Relaxed point defects in NaTe12Ga3Mg6Li2 (P1)

Each is one defect in a periodic cell, named by the atoms that it adds and removes. Nearby atoms may have rearranged, and its site needn't be the most stable one. Unless it was free, the lattice is the bulk crystal's, which may come from another functional.

One interstitial Li atom (Ga9Li7Mg18Na3Te36, charge +1), relaxed in r2SCAN+rVV10:
73
Lattice="-0.0427 -13.2042 0.082 -11.4828 6.5652 -0.0212 3.8392 -6.4973 -14.986" pbc="T T T"
Na 1.188 -10.72 -14.868
Na -2.596 -4.188 -14.852
Na -6.45 -10.76 -14.84
Te 0.095 -13.146 -13.151
Te -7.513 0.019 -13.215
Te -7.736 -4.465 -13.091
Te -0.005 -4.441 -13.067
Te -3.875 -11.056 -13.035
Te -3.733 -6.538 -12.901
Te -7.757 -8.717 -12.652
Te -3.819 -2.049 -12.716
Te -0.053 -8.707 -12.644
Ga -5.228 -13.02 -11.936
Ga 2.42 -13.002 -11.948
Mg 2.733 -8.689 -11.878
Ga -1.26 -6.43 -11.941
Mg -5.234 -4.341 -11.913
Mg 2.495 -17.742 -11.793
Mg -1.085 -15.306 -11.809
Mg -1.347 -11.145 -11.825
Mg -5.027 -8.831 -11.842
Li -3.792 -6.453 -10.02
Mg 0.128 -8.781 -9.661
Mg -7.733 -8.695 -9.685
Mg -3.713 -2.01 -9.739
Te -5.371 0.139 -9.411
Te 2.229 -13.02 -9.342
Te -1.267 -6.441 -9.298
Te -8.723 -1.836 -9.178
Te -1.126 -14.97 -9.094
Te -1.2 -11.065 -9.067
Te -5.078 -8.565 -9.082
Te -5.049 -4.328 -9.106
Te -8.78 2.101 -9.134
Mg -7.766 -4.301 -8.578
Mg -3.869 -10.949 -8.518
Mg 0.049 -4.135 -8.547
Li -5.195 -0.127 -6.486
Li -9.032 -6.747 -6.427
Li -1.355 -6.676 -6.361
Li -8.983 -2.221 -6.421
Li -1.333 -2.189 -6.412
Li -5.156 -8.866 -6.286
Mg -8.872 2.08 -6.272
Mg -1.243 -11.089 -6.203
Mg -5.1 -4.49 -6.201
Te -3.922 -11.139 -5.673
Te -7.78 -4.51 -5.732
Te -0.07 -4.448 -5.72
Te -3.824 -2.187 -5.57
Te -7.667 -8.811 -5.519
Te 0.004 -8.774 -5.543
Te -3.828 -6.755 -5.476
Te -7.629 -0.176 -5.478
Te 0.006 -13.349 -5.416
Ga -7.678 -8.809 -2.962
Ga -0.007 -8.778 -2.985
Mg -7.759 -4.414 -2.978
Mg -0.065 -4.371 -2.971
Ga -3.824 -2.19 -3.013
Ga 0.011 -13.173 -2.881
Mg -3.929 -11.014 -2.923
Ga -3.808 -6.594 -2.93
Ga -7.62 0 -2.943
Te -1.189 -10.954 -1.88
Te -5.015 -4.375 -1.935
Te -9.044 -2.08 -1.864
Te -1.378 -2.049 -1.879
Te -8.811 2.217 -1.93
Te -5.226 -8.677 -1.837
Te -9.023 -6.741 -1.806
Te -1.355 -6.707 -1.84
Te -5.176 -0.13 -1.836

One interstitial Mg atom (Ga9Li6Mg19Na3Te36, charge +2), loosely relaxed in r2SCAN+rVV10:
73
Lattice="-0.0427 -13.2042 0.082 -11.4828 6.5652 -0.0212 3.8392 -6.4973 -14.986" pbc="T T T"
Na -6.469 -10.773 -14.867
Na 1.172 -10.743 -14.919
Na -2.585 -4.158 -14.882
Te 0.09 -13.139 -13.176
Te -7.509 0.007 -13.246
Te -3.87 -11.067 -13.079
Te -7.728 -4.474 -13.141
Te 0.019 -4.434 -13.123
Te -7.785 -8.72 -12.675
Te -0.044 -8.734 -12.665
Te -3.739 -6.538 -12.742
Te -3.795 -2.043 -12.74
Ga -5.229 -13.018 -11.97
Ga 2.411 -12.98 -11.977
Ga -1.168 -6.438 -11.996
Mg -5.079 -8.906 -11.874
Mg 2.752 -8.703 -11.909
Mg -5.268 -4.266 -11.921
Mg 2.504 -17.768 -11.81
Mg -1.05 -15.309 -11.828
Mg -1.367 -11.168 -11.826
Mg -3.785 -6.508 -9.809
Mg -3.674 -1.966 -9.791
Mg 0.167 -8.838 -9.693
Mg -7.833 -8.698 -9.742
Te 2.208 -13.002 -9.368
Te -5.384 0.128 -9.439
Te -1.144 -6.422 -9.318
Te -8.698 -1.85 -9.203
Te -1.11 -14.953 -9.113
Te -1.215 -11.056 -9.068
Te -5.162 -8.664 -9.073
Te -5.066 -4.259 -9.071
Te -8.774 2.073 -9.145
Mg -3.854 -11.017 -8.465
Mg -7.809 -4.318 -8.528
Mg 0.091 -4.063 -8.49
Li -5.215 -0.13 -6.493
Li -9.037 -6.758 -6.431
Li -8.989 -2.201 -6.426
Li -1.348 -2.168 -6.41
Li -1.32 -6.65 -6.311
Mg -8.858 2.078 -6.255
Mg -1.231 -11.086 -6.179
Li -5.143 -8.89 -6.198
Mg -5.144 -4.452 -6.067
Te -3.911 -11.166 -5.657
Te -7.827 -4.508 -5.715
Te -0.061 -4.413 -5.711
Te -3.825 -2.161 -5.558
Te -7.666 -8.805 -5.525
Te 0.006 -8.767 -5.544
Te -3.823 -6.736 -5.529
Te -7.631 -0.179 -5.468
Te 0.01 -13.351 -5.415
Ga -7.683 -8.804 -2.967
Ga -0.001 -8.775 -2.984
Ga -3.802 -6.593 -2.965
Mg -7.78 -4.41 -2.955
Mg -0.062 -4.352 -2.955
Ga -3.821 -2.175 -2.999
Ga 0.012 -13.171 -2.877
Mg -3.929 -11.026 -2.902
Ga -7.623 0.001 -2.933
Te -5.021 -4.38 -1.973
Te -1.19 -10.949 -1.889
Te -5.219 -8.666 -1.87
Te -1.362 -6.702 -1.865
Te -1.38 -2.038 -1.867
Te -8.808 2.221 -1.928
Te -9.025 -6.745 -1.802
Te -9.049 -2.071 -1.848
Te -5.189 -0.132 -1.812

One interstitial Mg atom (Ga9Li6Mg19Na3Te36, charge +1, atomic moments summing to 0.6 μB), loosely relaxed in r2SCAN+rVV10:
73
Lattice="-0.0427 -13.2042 0.082 -11.4828 6.5652 -0.0212 3.8392 -6.4973 -14.986" pbc="T T T"
Na 1.162 -10.762 -14.887
Na -6.465 -10.798 -14.831
Na -2.619 -4.232 -14.805
Te 0.088 -4.299 -13.258
Te 0.093 -13.173 -13.193
Te -7.705 -4.491 -13.191
Te -7.517 0.005 -13.209
Te -3.865 -11.059 -13.04
Te -3.851 -6.508 -12.766
Te 0.018 -8.828 -12.693
Te -7.78 -8.747 -12.669
Te -3.807 -2.043 -12.709
Ga 2.427 -12.99 -12.02
Ga -1.117 -6.391 -12.044
Ga -5.23 -13.016 -11.946
Mg -1.315 -11.179 -11.852
Mg -5.083 -8.866 -11.885
Mg 2.746 -8.759 -11.944
Mg -5.296 -4.281 -11.905
Mg 2.452 -17.765 -11.814
Mg -1.03 -15.332 -11.841
Mg -3.736 -6.504 -9.899
Mg 0.169 -8.834 -9.775
Mg -7.831 -8.706 -9.754
Mg -3.654 -1.972 -9.779
Te 2.227 -12.991 -9.397
Te -5.364 0.124 -9.407
Te -1.164 -6.498 -9.188
Te -8.684 -1.866 -9.231
Te -1.079 -14.983 -9.115
Te -1.207 -11.062 -9.076
Te -5.162 -8.632 -9.07
Te -5.033 -4.274 -9.051
Te -8.787 2.076 -9.137
Mg -3.849 -10.988 -8.483
Mg -7.779 -4.316 -8.544
Mg 0.052 -4.138 -8.487
Li -9.039 -6.759 -6.46
Li -9.023 -2.188 -6.463
Li -5.229 -0.122 -6.49
Li -1.351 -2.147 -6.427
Li -1.307 -6.589 -6.32
Mg -8.855 2.112 -6.262
Mg -1.227 -11.058 -6.21
Li -5.119 -8.872 -6.212
Mg -5.15 -4.463 -6.067
Te -3.907 -11.159 -5.653
Te -7.842 -4.493 -5.721
Te -0.042 -4.359 -5.666
Te -3.834 -2.163 -5.553
Te -7.641 -8.786 -5.514
Te -0.018 -8.735 -5.526
Te -3.806 -6.726 -5.494
Te -7.657 -0.167 -5.469
Te 0.007 -13.323 -5.423
Ga -7.683 -8.807 -2.954
Ga -0.012 -8.783 -2.973
Mg -7.788 -4.41 -2.958
Ga -3.827 -2.178 -2.991
Ga -0.002 -13.167 -2.882
Mg -3.935 -11.017 -2.891
Ga -3.821 -6.609 -2.935
Mg -0.069 -4.361 -2.924
Ga -7.639 -0.002 -2.93
Te -5.036 -4.378 -1.957
Te -1.197 -10.955 -1.869
Te -1.387 -2.034 -1.853
Te -8.81 2.22 -1.908
Te -5.236 -8.68 -1.826
Te -9.035 -6.743 -1.804
Te -1.371 -6.711 -1.838
Te -9.056 -2.081 -1.834
Te -5.199 -0.13 -1.817

One interstitial Ga atom (Ga10Li6Mg18Na3Te36, charge +3), loosely relaxed in r2SCAN+rVV10:
73
Lattice="-0.0427 -13.2042 0.082 -11.4828 6.5652 -0.0212 3.8392 -6.4973 -14.986" pbc="T T T"
Na -6.462 -10.78 -14.89
Na -2.564 -4.076 -14.927
Te -7.493 -0.006 -13.271
Te 0.093 -13.145 -13.199
Te -7.718 -4.483 -13.187
Te -3.858 -11.087 -13.095
Te 0.025 -4.435 -13.14
Te -0.033 -8.753 -12.658
Te -7.782 -8.729 -12.677
Te -3.784 -2.065 -12.725
Te -3.749 -6.564 -12.555
Ga -5.22 -13.036 -11.991
Ga 2.413 -12.97 -12.004
Ga -1.104 -6.453 -12.023
Mg -5.106 -8.988 -11.863
Mg 2.765 -8.714 -11.947
Mg -5.317 -4.222 -11.897
Mg 2.522 -17.786 -11.836
Mg -1.029 -15.306 -11.828
Mg -1.367 -11.196 -11.818
Mg -7.887 -8.681 -9.763
Ga -3.82 -6.531 -9.83
Mg -3.627 -1.978 -9.788
Mg 0.185 -8.854 -9.684
Te -5.356 0.123 -9.452
Te 2.197 -12.97 -9.395
Te -1.27 -6.435 -9.311
Te -8.657 -1.866 -9.231
Te -8.789 2.058 -9.159
Te -1.07 -14.941 -9.118
Te -1.217 -11.051 -9.064
Te -5.153 -8.585 -9.041
Te -4.979 -4.354 -9.036
Mg -7.78 -4.344 -8.503
Mg 0.071 -4.06 -8.456
Mg -3.838 -11.011 -8.436
Li -9.071 -6.775 -6.465
Li -5.258 -0.136 -6.524
Li -9.008 -2.199 -6.45
Li -1.353 -2.148 -6.417
Mg -1.24 -11.087 -6.164
Li -1.26 -6.604 -6.233
Mg -8.838 2.078 -6.238
Li -5.119 -8.904 -6.081
Mg -5.191 -4.441 -5.797
Te -3.924 -11.203 -5.656
Te -7.885 -4.519 -5.717
Te -0.035 -4.361 -5.694
Te -7.663 -8.789 -5.558
Te -3.792 -6.725 -5.593
Te -3.831 -2.139 -5.592
Te -0.003 -8.768 -5.546
Te -7.65 -0.196 -5.464
Te 0.001 -13.347 -5.408
Ga -7.694 -8.792 -2.997
Ga 0.004 -8.774 -2.985
Ga -3.778 -6.601 -3.02
Ga -3.814 -2.132 -3.024
Ga 0.007 -13.163 -2.873
Mg -3.926 -11.024 -2.896
Mg -7.821 -4.402 -2.948
Mg -0.056 -4.338 -2.935
Ga -7.627 0.004 -2.931
Te -5.026 -4.375 -2.064
Te -1.194 -10.941 -1.887
Te -5.218 -8.646 -1.919
Te -1.364 -6.697 -1.885
Te -1.392 -2.025 -1.868
Te -8.798 2.232 -1.934
Te -9.029 -6.751 -1.805
Te -9.053 -2.056 -1.831
Te -5.199 -0.124 -1.801
Na -2.703 -4.258 0.021

One interstitial Ga atom (Ga10Li6Mg18Na3Te36, charge +1), relaxed in r2SCAN+rVV10:
73
Lattice="-0.0427 -13.2042 0.082 -11.4828 6.5652 -0.0212 3.8392 -6.4973 -14.986" pbc="T T T"
Na -2.579 -4.202 -14.862
Ga -6.457 -2.138 -14.931
Na -6.465 -10.711 -14.773
Na 1.21 -10.706 -14.777
Te 0.091 -13.135 -13.132
Te -3.712 -6.582 -13.141
Te -0.044 -4.446 -13.052
Te -7.549 0.063 -13.096
Te -3.882 -11.046 -12.976
Te -7.693 -4.437 -12.963
Te -3.913 -2.097 -12.709
Te -7.7 -8.683 -12.609
Te -0.037 -8.677 -12.601
Ga -5.208 -13.008 -11.861
Ga 2.403 -13.036 -11.901
Ga -1.378 -6.429 -11.939
Mg 2.42 -17.6 -11.758
Mg -1.147 -15.304 -11.845
Mg -1.322 -11.11 -11.796
Mg -4.926 -8.715 -11.779
Mg -5.118 -4.569 -11.81
Mg 2.699 -8.686 -11.736
Mg -7.604 -8.654 -9.591
Mg 0.038 -8.627 -9.585
Mg -3.783 -2.046 -9.62
Te -5.371 0.179 -9.361
Te 2.269 -12.996 -9.301
Te -1.56 -6.399 -9.342
Te -1.155 -14.958 -9.135
Te -4.946 -8.378 -9.07
Te -5.001 -4.423 -9.067
Te -8.783 -1.773 -9.064
Te -8.808 2.169 -9.124
Te -1.176 -11.018 -9.044
Mg -0.041 -4.204 -8.668
Mg -3.879 -10.837 -8.563
Mg -7.709 -4.234 -8.585
Li -1.428 -6.737 -6.455
Li -1.411 -2.202 -6.478
Li -9.079 -6.776 -6.404
Li -5.241 -0.137 -6.436
Li -5.222 -8.886 -6.349
Li -9.003 -2.295 -6.341
Mg -8.983 2.047 -6.286
Mg -1.28 -11.104 -6.213
Mg -5.087 -4.565 -6.229
Te -0.181 -4.483 -5.777
Te -3.959 -11.143 -5.683
Te -7.77 -4.573 -5.703
Te -7.727 -8.869 -5.515
Te -0.03 -8.791 -5.526
Te -3.882 -2.228 -5.527
Te -7.696 -0.184 -5.461
Te -0.057 -13.381 -5.42
Te -3.862 -6.825 -5.412
Ga -7.692 -8.84 -2.969
Ga -0.042 -8.791 -2.976
Mg -0.112 -4.437 -3.043
Mg -7.714 -4.345 -2.976
Ga -3.897 -2.216 -2.978
Ga -0.038 -13.156 -2.898
Mg -3.948 -11.003 -2.947
Ga -3.826 -6.606 -2.884
Ga -7.615 -0.05 -2.93
Te -1.363 -2.084 -1.885
Te -8.856 2.192 -1.931
Te -1.214 -10.969 -1.846
Te -5.266 -8.696 -1.805
Te -9.042 -6.721 -1.842
Te -1.369 -6.725 -1.798
Te -5.019 -4.394 -1.842
Te -9.072 -2.092 -1.843
Te -5.171 -0.126 -1.823

One interstitial Ga atom (Ga10Li6Mg18Na3Te36, charge +2, atomic moments summing to 0.6 μB), relaxed in r2SCAN+rVV10:
73
Lattice="-0.0427 -13.2042 0.082 -11.4828 6.5652 -0.0212 3.8392 -6.4973 -14.986" pbc="T T T"
Na -6.464 -10.773 -14.86
Na 1.138 -10.75 -14.925
Na -2.592 -4.177 -14.858
Te 0.077 -13.161 -13.201
Te -7.714 -4.495 -13.194
Te 0.051 -4.429 -13.156
Te -7.492 0.001 -13.244
Te -3.87 -11.05 -13.053
Te 0.008 -8.768 -12.677
Te -7.794 -8.742 -12.671
Te -3.789 -6.519 -12.667
Te -3.808 -2.07 -12.71
Ga -5.215 -13.025 -11.969
Ga 2.408 -12.984 -12.021
Ga -1.136 -6.447 -11.994
Mg -5.105 -8.893 -11.861
Mg 2.776 -8.736 -11.949
Mg -5.326 -4.267 -11.864
Mg 2.499 -17.791 -11.809
Mg -1.037 -15.337 -11.847
Mg -1.343 -11.173 -11.839
Ga -3.751 -6.499 -9.861
Mg -7.86 -8.684 -9.759
Mg -3.636 -1.976 -9.777
Mg 0.228 -8.872 -9.744
Te 2.213 -12.969 -9.403
Te -5.338 0.14 -9.429
Te -1.164 -6.507 -9.243
Te -8.63 -1.861 -9.233
Te -1.062 -14.975 -9.13
Te -1.202 -11.058 -9.073
Te -8.757 2.068 -9.138
Te -5.166 -8.583 -9.039
Te -5.002 -4.306 -9.015
Mg -3.836 -10.968 -8.471
Mg -7.768 -4.331 -8.515
Mg 0.08 -4.114 -8.497
Li -9.073 -6.782 -6.481
Li -9.038 -2.195 -6.465
Li -5.261 -0.132 -6.524
Li -1.352 -2.154 -6.443
Li -1.306 -6.586 -6.3
Mg -1.237 -11.073 -6.191
Mg -8.838 2.097 -6.248
Li -5.113 -8.891 -6.132
Mg -5.201 -4.45 -5.896
Te -3.92 -11.191 -5.663
Te -7.899 -4.513 -5.712
Te -0.035 -4.362 -5.697
Te -3.836 -2.15 -5.589
Te -7.649 -8.782 -5.535
Te -0.034 -8.742 -5.539
Te -3.808 -6.721 -5.531
Te -7.664 -0.191 -5.469
Te -0.007 -13.339 -5.416
Ga -7.69 -8.793 -2.976
Ga -0.008 -8.772 -2.981
Ga -3.797 -6.604 -2.967
Ga -3.821 -2.149 -3.025
Ga 0.001 -13.165 -2.879
Mg -3.931 -11.015 -2.904
Mg -7.813 -4.402 -2.948
Mg -0.064 -4.351 -2.945
Ga -7.633 0.004 -2.935
Te -5.035 -4.368 -2.014
Te -1.195 -10.946 -1.882
Te -5.231 -8.665 -1.868
Te -1.362 -6.699 -1.853
Te -1.393 -2.031 -1.872
Te -8.806 2.229 -1.929
Te -9.036 -6.743 -1.802
Te -9.061 -2.061 -1.835
Te -5.196 -0.126 -1.823

Te in place of one Na atom (Ga9Li6Mg18Na2Te37, charge +1), loosely relaxed in r2SCAN+rVV10:
72
Lattice="-0.0427 -13.2042 0.082 -11.4828 6.5652 -0.0212 3.8392 -6.4973 -14.986" pbc="T T T"
Na -2.612 -3.907 -14.768
Na 1.264 -10.616 -14.744
Te -3.772 -6.424 -13.161
Te -7.596 0.22 -13.234
Te 0.045 -13.023 -13.093
Te -0.132 -4.253 -12.956
Te -4.064 -10.79 -12.928
Te -7.803 -4.266 -12.853
Te -0.051 -8.48 -12.633
Te -3.904 -1.896 -12.639
Te -7.854 -8.397 -12.535
Mg 2.437 -17.464 -11.854
Ga -5.334 -12.901 -11.906
Mg -1.322 -10.926 -11.947
Ga -1.453 -6.275 -11.923
Mg -5.183 -4.366 -11.879
Mg -1.18 -15.109 -11.666
Ga 2.31 -12.818 -11.739
Mg 2.679 -8.483 -11.695
Mg -5.12 -8.421 -11.714
Mg -7.839 -8.496 -9.581
Mg -0.074 -8.52 -9.63
Mg -3.882 -1.908 -9.649
Te -5.525 0.302 -9.4
Te -1.726 -6.333 -9.331
Te 2.024 -12.843 -9.152
Te -1.402 -10.888 -9.2
Te -8.961 2.261 -9.202
Te -5.101 -4.299 -9.129
Te -5.179 -8.254 -8.987
Te -8.921 -1.696 -8.98
Te -1.289 -14.884 -8.94
Mg -4.067 -10.713 -8.6
Mg -7.785 -4.177 -8.609
Mg -0.164 -4.169 -8.637
Li -8.807 -6.969 -6.452
Li -1.305 -6.848 -6.522
Li -5.232 -0.274 -6.488
Mg -1.208 -11.414 -6.408
Mg -8.854 1.806 -6.409
Li -5.04 -8.932 -6.256
Mg -4.996 -4.601 -6.322
Li -9.032 -2.462 -6.263
Li -1.222 -2.333 -6.282
Te -0.018 -4.666 -5.763
Te -3.861 -11.305 -5.733
Te -7.653 -4.693 -5.739
Te -7.562 -9.141 -5.587
Te -0.098 -9.025 -5.619
Te -3.756 -2.288 -5.578
Te 0.206 -13.505 -5.417
Te -3.723 -6.827 -5.448
Te -7.642 -0.407 -5.31
Ga -7.606 -8.987 -3.051
Ga -0.061 -8.929 -3.088
Mg -3.989 -11.133 -3.01
Mg -7.571 -4.745 -3.019
Mg 0.012 -4.562 -3.029
Ga -3.744 -2.32 -3.032
Ga 0.211 -13.381 -2.884
Ga -3.682 -6.696 -2.915
Ga -7.415 0.06 -2.831
Te -8.979 -2.369 -2.093
Te -1.004 -11.151 -1.864
Te -5.124 -8.807 -1.899
Te -4.887 -4.498 -1.883
Te -1.264 -2.217 -1.931
Te -8.745 2.11 -1.882
Te -8.838 -7.011 -1.791
Te -1.237 -6.887 -1.797
Te -5.023 -0.239 -1.75
Te -10.092 -4.152 -0.063

Te in place of one Li atom (Ga9Li5Mg18Na3Te37, charge +1), loosely relaxed in r2SCAN+rVV10:
72
Lattice="-0.0427 -13.2042 0.082 -11.4828 6.5652 -0.0212 3.8392 -6.4973 -14.986" pbc="T T T"
Na 1.28 -10.72 -14.842
Na -6.452 -10.554 -14.755
Na -2.626 -4.136 -14.742
Te -3.695 -6.563 -13.179
Te 0.156 -13.131 -13.143
Te -7.468 0.162 -13.126
Te -3.843 -10.985 -12.981
Te -7.655 -4.39 -13.022
Te 0.006 -4.352 -12.999
Te 0.025 -8.607 -12.709
Te -3.86 -2.036 -12.601
Te -7.638 -8.626 -12.521
Ga 2.481 -12.949 -11.953
Ga -1.351 -6.379 -12.015
Mg -1.25 -11.049 -11.913
Mg 2.782 -8.586 -11.882
Mg -5.103 -4.534 -11.859
Mg -1.125 -15.221 -11.759
Ga -5.174 -12.933 -11.842
Mg 2.509 -17.611 -11.721
Mg -4.827 -8.677 -11.703
Mg 0.084 -8.541 -9.728
Mg -3.768 -1.979 -9.645
Mg -7.527 -8.523 -9.548
Te -1.507 -6.316 -9.416
Te 2.276 -12.886 -9.335
Te -5.338 0.285 -9.306
Te -1.248 -10.86 -9.165
Te -8.754 -1.644 -9.181
Te -4.992 -4.387 -9.099
Te -8.805 2.334 -9.053
Te -1.152 -14.82 -9.039
Te -4.878 -8.336 -9.013
Mg -7.7 -4.103 -8.711
Mg -0.061 -4.097 -8.726
Mg -3.887 -10.773 -8.228
Li -1.742 -7.068 -6.649
Li -9.018 -6.486 -6.62
Li -4.816 -0.396 -6.631
Mg -0.531 -11.155 -6.527
Mg -5.226 -5.006 -6.373
Li -1.474 -2.284 -6.446
Li -8.693 -1.871 -6.444
Mg -9.229 2.084 -6.323
Te -0.403 -4.72 -5.844
Te -7.808 -4.341 -5.755
Te 0.195 -8.683 -5.665
Te -3.068 -11.796 -5.565
Te -3.969 -2.668 -5.585
Te -5.684 -10.147 -5.451
Te -7.216 0.377 -5.483
Te 0.124 -13.586 -5.387
Te -4.196 -7.414 -5.412
Te -8.261 -8.674 -5.298
Ga 0 -8.783 -3.108
Mg -0.157 -4.395 -3.114
Ga -3.872 -2.305 -3.058
Mg -3.98 -11.008 -3.027
Mg -7.733 -4.436 -2.995
Ga -0.007 -13.137 -2.85
Ga -3.924 -6.76 -2.885
Ga -7.551 0.092 -2.889
Ga -7.841 -8.761 -2.716
Te -1.408 -6.756 -1.952
Te -1.404 -2.072 -1.958
Te -9.002 -2.031 -2.026
Te -1.157 -10.898 -1.909
Te -5.03 -4.491 -1.904
Te -5.106 -0.162 -1.868
Te -8.929 2.179 -1.869
Te -5.343 -8.738 -1.682
Te -9.096 -6.642 -1.673

Te in place of one Li atom (Ga9Li5Mg18Na3Te37, charge +3), loosely relaxed in r2SCAN+rVV10:
72
Lattice="-0.0427 -13.2042 0.082 -11.4828 6.5652 -0.0212 3.8392 -6.4973 -14.986" pbc="T T T"
Na -6.281 -10.937 -14.753
Na 1.07 -10.625 -14.831
Na -2.567 -4.031 -14.834
Te -0.008 -13.159 -13.206
Te -3.708 -6.54 -13.232
Te -7.816 -4.41 -13.103
Te -0.093 -4.443 -12.95
Te -7.504 0.008 -12.969
Te -7.846 -8.699 -12.736
Te -3.894 -2.054 -12.626
Te -3.946 -11.021 -12.541
Te -0.102 -8.684 -12.511
Ga 2.353 -12.994 -12.057
Mg -5.241 -4.544 -12.036
Mg -5.158 -8.482 -11.897
Ga -1.463 -6.41 -11.875
Mg 2.427 -17.688 -11.761
Mg -1.147 -15.265 -11.775
Ga -5.266 -13.128 -11.659
Mg -1.236 -11.168 -11.742
Mg 2.672 -8.72 -11.718
Mg -3.899 -2.284 -9.762
Mg -7.847 -8.584 -9.736
Mg -4.167 -10.718 -9.558
Mg -0.076 -8.594 -9.587
Te 1.969 -12.965 -9.453
Te -1.761 -6.441 -9.271
Te -5.302 -4.516 -9.266
Te -5.196 -8.267 -9.154
Te -1.258 -1.97 -9.077
Te -8.831 2.181 -9.124
Te -8.92 -1.751 -9.017
Te -5.442 0.046 -8.966
Te -1.471 -10.996 -8.925
Mg -7.972 -4.271 -8.632
Mg -0.037 -4.42 -8.526
Te -3.017 -13.245 -6.962
Li -9.145 -6.802 -6.67
Li -5.464 -8.898 -6.549
Mg -5.095 -4.829 -6.519
Li -1.258 -6.816 -6.396
Li -8.42 -2.108 -6.265
Mg -8.73 1.81 -6.275
Li -0.985 -2.34 -6.215
Mg -1.119 -10.528 -6.129
Te -7.713 -4.666 -5.802
Te 0.071 -4.642 -5.676
Te -7.905 -8.868 -5.577
Te -3.673 -2.412 -5.576
Te -0.164 -13.074 -5.491
Te -3.812 -10.878 -5.516
Te -3.759 -7 -5.543
Te 0.498 -8.565 -5.412
Te -6.979 -0.062 -5.403
Mg -7.733 -4.372 -3.066
Ga -7.696 -8.853 -3.039
Ga -3.735 -6.672 -2.996
Ga -0.031 -13.101 -2.864
Ga 0.124 -8.709 -2.876
Mg 0.024 -4.448 -2.933
Ga -3.749 -2.127 -2.948
Ga -7.496 -0.007 -2.92
Mg -3.844 -11.08 -2.698
Te -4.942 -4.4 -2.123
Te -5.243 -8.683 -1.904
Te -9.028 -6.718 -1.95
Te -1.28 -2.044 -1.941
Te -8.741 2.191 -1.916
Te -1.087 -10.898 -1.786
Te -1.348 -6.716 -1.787
Te -8.906 -2.079 -1.79
Te -5.063 -0.197 -1.687

Te in place of one Li atom (Ga9Li5Mg18Na3Te37, charge -1), loosely relaxed in r2SCAN+rVV10:
72
Lattice="-0.0427 -13.2042 0.082 -11.4828 6.5652 -0.0212 3.8392 -6.4973 -14.986" pbc="T T T"
Na -6.518 -10.828 -14.873
Na 1.199 -10.77 -14.802
Na -2.676 -4.049 -14.844
Te -3.832 -6.55 -13.154
Te -7.605 -0.031 -13.193
Te -0.056 -13.186 -13.069
Te -4.041 -11.068 -12.99
Te -0.214 -4.453 -12.951
Te -7.84 -4.482 -12.941
Te -7.88 -8.723 -12.712
Te -0.172 -8.719 -12.6
Te -3.967 -2.061 -12.587
Mg 2.364 -17.757 -11.907
Ga 2.29 -13.06 -11.899
Mg -5.103 -8.713 -11.886
Ga -1.521 -6.486 -11.893
Mg -5.237 -4.495 -11.885
Ga -5.377 -12.991 -11.762
Mg -1.505 -11.132 -11.797
Mg 2.597 -8.672 -11.786
Mg -1.259 -15.317 -11.646
Mg -7.852 -8.783 -9.72
Mg -0.153 -8.783 -9.576
Mg -3.995 -2.087 -9.593
Te 1.999 -13.145 -9.296
Te -1.788 -6.569 -9.295
Te -5.512 0.164 -9.279
Te -9.029 2.037 -9.264
Te -5.219 -8.566 -9.177
Te -1.472 -11.112 -9.056
Te -5.218 -4.527 -9.121
Te -8.968 -1.917 -9.085
Te -1.335 -1.952 -9.001
Mg -7.938 -4.402 -8.653
Mg -0.217 -4.414 -8.611
Mg -4.094 -10.858 -8.107
Li -5.377 -7.702 -6.564
Li -8.831 -7.037 -6.54
Mg -8.687 1.757 -6.462
Li -1.349 -7.193 -6.369
Mg -5.238 -4.091 -6.371
Li -8.555 -2.262 -6.349
Mg -1.13 -11.164 -6.222
Li -1.017 -2.472 -6.231
Te 0.155 -4.854 -5.788
Te -7.74 -4.743 -5.717
Te -3.605 -12.289 -5.632
Te -3.407 -9.304 -5.56
Te -7.489 -9.097 -5.63
Te 0.453 -8.983 -5.596
Te 0.233 -13.473 -5.506
Te -3.568 -2.149 -5.525
Te -7.153 -0.258 -5.524
Te -3.554 -5.999 -5.392
Mg -3.879 -10.932 -3.197
Ga -7.648 -8.883 -3.086
Ga 0.08 -8.879 -3.076
Mg -0.032 -4.498 -3.072
Ga 0.101 -13.255 -2.978
Mg -7.718 -4.456 -2.963
Ga -7.498 -0.07 -3.023
Ga -3.812 -6.532 -2.898
Ga -3.786 -2.172 -2.947
Te -1.141 -11.048 -2.006
Te -8.756 2.144 -2.047
Te -5.223 -8.662 -1.915
Te -8.955 -6.832 -1.858
Te -1.318 -6.813 -1.891
Te -8.978 -2.123 -1.883
Te -1.273 -2.143 -1.931
Te -5.004 -4.326 -1.841
Te -5.078 -0.083 -1.814
